Relaxed point defects in YRh6As4 (P-6m2)

Each is one defect in a periodic cell, named by the atoms that it adds and removes. Nearby atoms may have rearranged, and its site needn't be the most stable one. Unless it was free, the lattice is the bulk crystal's, which may come from another functional.

One interstitial H atom (As8HRh12Y2), relaxed in r2SCAN with the lattice free:
23
Lattice="-3.5758 -6.2657 -0.1595 7.1592 -0.0048 -0.0253 -0.0264 0.2077 7.783" pbc="T T T"
As 3.522 -1.993 -0.036
Y -0.001 -0.069 0.003
Rh -1.372 -3.142 0.144
As -1.572 -5.092 1.738
As 1.579 -4.973 1.775
Rh 3.648 -3.72 1.907
Rh 2.072 -1.248 1.895
Rh 4.982 -1.088 1.886
As -0.058 -2.285 2.011
Rh -0.127 -5.758 3.562
Rh 1.508 -3.389 3.787
As 3.575 -1.995 3.823
Y 7.056 0.088 3.868
Rh -1.359 -3.077 3.975
As -1.531 -5.069 5.479
As 1.54 -4.906 5.713
Rh 2.066 -1.192 5.717
Rh 3.644 -3.714 5.784
Rh 4.937 -1.026 5.806
As -0.093 -2.197 5.88
H 4.491 -3.983 7.145
Rh -0.222 -5.597 7.461
Rh 1.471 -3.224 7.667
